Relaxed structures: Fm-3m KH(100) on Fm-3m MgO(100)

5 cells of KH(100) on 9 of MgO(100), with [031] along [011]; the film is strained by −0.2% and −0.2% in the plane and +0.2% along its normal. The learned potential PET-MAD placed the film on the substrate, for up to three pairs of terminations. DFT then relaxed up to 6 Å on each side of the interface, with the rest of the substrate held and the rest of the film rigid, and the same atoms of each slab alone.

The interface (35 H, 35 K, 81 Mg and 81 O atoms), relaxed in r2SCAN+rVV10:
232
Lattice="8.8772 0 0 0 8.8772 0 0 0 50.4" pbc="T T F"
Mg 2.956 0 6.934
Mg 5.915 0 6.934
Mg 8.875 0 6.934
O 1.477 1.479 6.918
O 4.436 1.479 6.918
O 7.396 1.479 6.918
Mg 2.956 2.959 6.934
Mg 5.915 2.959 6.934
Mg 8.875 2.959 6.934
O 1.477 4.438 6.918
O 4.436 4.438 6.918
O 7.396 4.438 6.918
Mg 2.956 5.918 6.934
Mg 5.915 5.918 6.934
Mg 8.875 5.918 6.934
O 1.477 7.397 6.918
O 4.436 7.397 6.918
O 7.396 7.397 6.918
O 2.956 -0.001 9.041
O 5.915 -0.001 9.041
O 8.874 -0.001 9.041
Mg 1.477 1.479 9.022
Mg 4.436 1.479 9.022
Mg 7.395 1.479 9.022
O 2.956 2.958 9.041
O 5.915 2.958 9.041
O 8.874 2.958 9.041
Mg 1.477 4.439 9.022
Mg 4.436 4.439 9.022
Mg 7.395 4.439 9.022
O 2.956 5.918 9.041
O 5.915 5.918 9.041
O 8.874 5.918 9.041
Mg 1.477 7.397 9.022
Mg 4.436 7.397 9.022
Mg 7.395 7.397 9.022
Mg 2.957 0 11.116
Mg 5.916 0 11.116
Mg 8.875 0 11.116
O 1.478 1.479 11.134
O 4.437 1.479 11.134
O 7.396 1.479 11.134
Mg 2.957 2.959 11.116
Mg 5.916 2.959 11.116
Mg 8.875 2.959 11.116
O 1.478 4.438 11.134
O 4.437 4.438 11.134
O 7.396 4.438 11.134
Mg 2.957 5.918 11.116
Mg 5.916 5.918 11.116
Mg 8.875 5.918 11.116
O 1.478 7.397 11.134
O 4.437 7.397 11.134
O 7.396 7.397 11.134
O 0 0 13.216
O 2.959 0 13.216
O 5.918 0 13.216
Mg 1.48 1.48 13.216
Mg 4.439 1.48 13.216
Mg 7.398 1.48 13.216
O 0 2.959 13.216
O 2.959 2.959 13.216
O 5.918 2.959 13.216
Mg 1.48 4.439 13.216
Mg 4.439 4.439 13.216
Mg 7.398 4.439 13.216
O 0 5.918 13.216
O 2.959 5.918 13.216
O 5.918 5.918 13.216
Mg 1.48 7.398 13.216
Mg 4.439 7.398 13.216
Mg 7.398 7.398 13.216
Mg 0 0 15.309
Mg 2.959 0 15.309
Mg 5.918 0 15.309
O 1.48 1.48 15.309
O 4.439 1.48 15.309
O 7.398 1.48 15.309
Mg 0 2.959 15.309
Mg 2.959 2.959 15.309
Mg 5.918 2.959 15.309
O 1.48 4.439 15.309
O 4.439 4.439 15.309
O 7.398 4.439 15.309
Mg 0 5.918 15.309
Mg 2.959 5.918 15.309
Mg 5.918 5.918 15.309
O 1.48 7.398 15.309
O 4.439 7.398 15.309
O 7.398 7.398 15.309
O 0 0 17.401
O 2.959 0 17.401
O 5.918 0 17.401
Mg 1.48 1.48 17.401
Mg 4.439 1.48 17.401
Mg 7.398 1.48 17.401
O 0 2.959 17.401
O 2.959 2.959 17.401
O 5.918 2.959 17.401
Mg 1.48 4.439 17.401
Mg 4.439 4.439 17.401
Mg 7.398 4.439 17.401
O 0 5.918 17.401
O 2.959 5.918 17.401
O 5.918 5.918 17.401
Mg 1.48 7.398 17.401
Mg 4.439 7.398 17.401
Mg 7.398 7.398 17.401
Mg 2.961 -0.001 19.499
Mg 5.918 0.002 19.505
Mg 8.875 0.003 19.495
O 1.482 1.479 19.501
O 4.436 1.48 19.502
O 7.398 1.479 19.501
Mg 0 2.956 19.505
Mg 2.958 2.959 19.5
Mg 5.92 2.956 19.496
O 1.478 4.439 19.504
O 4.44 4.44 19.498
O 7.399 4.437 19.502
Mg 2.959 5.918 19.499
Mg 5.923 5.92 19.5
Mg 8.873 5.916 19.5
O 1.478 7.395 19.498
O 4.44 7.396 19.503
O 7.397 7.399 19.502
O 0.001 0.001 21.578
O 5.913 0.003 21.613
Mg 1.477 1.496 21.607
Mg 4.443 1.461 21.609
Mg 7.397 1.478 21.62
O 0.007 2.955 21.614
O 2.958 2.966 21.598
O 5.916 2.957 21.579
Mg 1.462 4.425 21.615
Mg 4.44 4.447 21.582
Mg 7.419 4.418 21.61
O 2.959 5.918 21.595
O 5.927 5.922 21.6
O 8.869 5.912 21.602
Mg 1.477 7.388 21.582
Mg 4.458 7.411 21.614
Mg 7.378 7.417 21.611
O 2.962 8.869 21.596
Mg 0.01 0.009 23.595
Mg 5.908 2.951 23.597
Mg 2.959 5.92 23.65
O 1.514 1.452 23.729
O 4.407 1.503 23.739
O 7.398 1.48 23.732
Mg 2.972 2.986 23.661
O 7.385 4.419 23.747
O 4.457 4.451 23.684
Mg 5.945 5.912 23.66
Mg 8.85 5.92 23.668
O 1.46 7.386 23.684
O 7.411 7.414 23.749
Mg 2.947 8.847 23.655
O 1.487 4.458 23.793
O 4.433 7.376 23.788
Mg 5.907 0.038 23.933
Mg 0.016 2.916 23.919
H 5.757 0.328 26.207
H 0.207 2.572 26.219
K 3.01 1.438 26.602
K 6.539 3.322 26.623
K 8.322 8.439 26.62
K 1.267 5.022 26.658
K 4.716 6.734 26.657
H 3.813 4.013 26.839
H 7.437 5.887 26.808
H 2.174 7.738 26.839
K 5.648 0.526 29.412
H 3 1.429 29.431
K 0.351 2.332 29.406
H 6.567 3.157 29.414
H 8.304 8.58 29.414
K 3.891 4.102 29.492
H 1.212 4.961 29.483
K 7.44 5.867 29.476
H 4.783 6.777 29.479
K 2.103 7.638 29.492
H 5.662 0.533 32.257
K 2.999 1.421 32.257
H 0.336 2.309 32.257
K 6.55 3.197 32.257
H 3.886 4.084 32.257
K 1.223 4.972 32.257
H 7.437 5.86 32.257
K 4.774 6.747 32.257
H 2.111 7.635 32.257
K 8.325 8.523 32.257
K 5.662 0.533 35.075
H 2.999 1.421 35.075
K 0.336 2.309 35.075
H 6.55 3.197 35.075
K 3.886 4.084 35.075
H 1.223 4.972 35.075
K 7.437 5.86 35.075
H 4.774 6.747 35.075
K 2.111 7.635 35.075
H 8.325 8.523 35.075
H 5.662 0.533 37.893
K 2.999 1.421 37.893
H 0.336 2.309 37.893
K 6.55 3.197 37.893
H 3.886 4.084 37.893
K 1.223 4.972 37.893
H 7.437 5.86 37.893
K 4.774 6.747 37.893
H 2.111 7.635 37.893
K 8.325 8.523 37.893
K 5.671 0.541 40.704
H 2.998 1.424 40.708
K 0.344 2.317 40.704
H 6.549 3.2 40.708
K 3.895 4.092 40.704
H 1.222 4.975 40.708
K 7.446 5.868 40.704
H 4.773 6.75 40.708
K 2.12 7.643 40.704
H 8.324 8.526 40.708
H 5.655 0.531 43.474
K 2.997 1.422 43.521
H 0.329 2.307 43.474
K 6.548 3.197 43.521
H 3.88 4.082 43.474
K 1.222 4.973 43.521
H 7.431 5.858 43.474
K 4.773 6.748 43.521
H 2.104 7.633 43.474
K 8.323 8.524 43.521

The strained slab of Fm-3m KH(100) alone (35 H and 35 K atoms), relaxed in r2SCAN+rVV10:
70
Lattice="8.8772 0 0 0 8.8772 0 0 0 30.24" pbc="T T F"
H 5.655 0.539 6.731
K 2.999 1.422 6.679
H 0.332 2.302 6.702
K 6.552 3.197 6.681
H 3.888 4.09 6.727
K 1.225 4.972 6.68
H 7.431 5.855 6.73
K 4.77 6.748 6.685
H 2.098 7.624 6.726
K 8.323 8.523 6.678
K 5.663 0.528 9.502
H 2.998 1.419 9.496
K 0.34 2.306 9.504
H 6.552 3.19 9.497
K 3.889 4.083 9.508
H 1.223 4.965 9.492
K 7.44 5.853 9.505
H 4.77 6.749 9.495
K 2.113 7.636 9.506
H 8.318 8.519 9.497
H 5.665 0.522 12.298
K 3.002 1.409 12.298
H 0.339 2.297 12.298
K 6.553 3.185 12.298
H 3.89 4.073 12.298
K 1.226 4.96 12.298
H 7.44 5.848 12.298
K 4.777 6.736 12.298
H 2.114 7.623 12.298
K 8.328 8.511 12.298
K 5.665 0.522 15.116
H 3.002 1.409 15.116
K 0.339 2.297 15.116
H 6.553 3.185 15.116
K 3.89 4.073 15.116
H 1.226 4.96 15.116
K 7.44 5.848 15.116
H 4.777 6.736 15.116
K 2.114 7.623 15.116
H 8.328 8.511 15.116
H 5.665 0.522 17.934
K 3.002 1.409 17.934
H 0.339 2.297 17.934
K 6.553 3.185 17.934
H 3.89 4.073 17.934
K 1.226 4.96 17.934
H 7.44 5.848 17.934
K 4.777 6.736 17.934
H 2.114 7.623 17.934
K 8.328 8.511 17.934
K 5.674 0.53 20.745
H 3.001 1.412 20.748
K 0.348 2.305 20.745
H 6.552 3.188 20.748
K 3.899 4.08 20.745
H 1.226 4.963 20.748
K 7.449 5.856 20.745
H 4.776 6.739 20.748
K 2.123 7.631 20.745
H 8.327 8.514 20.748
H 5.658 0.52 23.515
H 0.332 2.295 23.515
H 3.883 4.071 23.515
H 7.434 5.846 23.515
H 2.108 7.621 23.515
K 3.001 1.41 23.562
K 6.551 3.185 23.562
K 1.225 4.961 23.562
K 4.776 6.736 23.562
K 8.327 8.512 23.562
